Relaxed surfaces of Se5Sb2TeBi2 (Pm)

Miller indices refer to the conventional cell with roughly a = 7.1 Å, b = 4.1 Å, c = 10.1 Å, beta = 103.6°. A slab's termination, or an adsorbate's site, needn't be the most stable one. Unless it was free, the lattice is the bulk crystal's, which may come from another functional.

A (001) slab (4 Bi, 4 Sb, 10 Se and 2 Te atoms), relaxed in r2SCAN+rVV10 with the first 8 atoms held:
20
Lattice="4.1319 0 0 0 7.1527 0 0 0 31.4276" pbc="T T F"
Bi 0 2.397 12.74
Bi 2.066 5.953 12.761
Se 2.066 1.224 14.311
Se 0 4.743 14.334
Te 0 0.021 17.093
Se 2.066 3.621 17.35
Sb 2.066 5.948 18.809
Sb 0 2.461 18.878
Te 0 2.368 7.217
Se 2.066 5.971 7.494
Sb 2.066 1.145 8.935
Sb 0 4.807 9.02
Se 2.066 3.601 10.801
Se 0 7.128 10.83
Se 2.066 1.248 20.658
Se 0 4.786 20.692
Bi 0 0.044 22.619
Bi 2.066 3.611 22.619
Se 0 2.41 24.18
Se 2.066 6.012 24.172
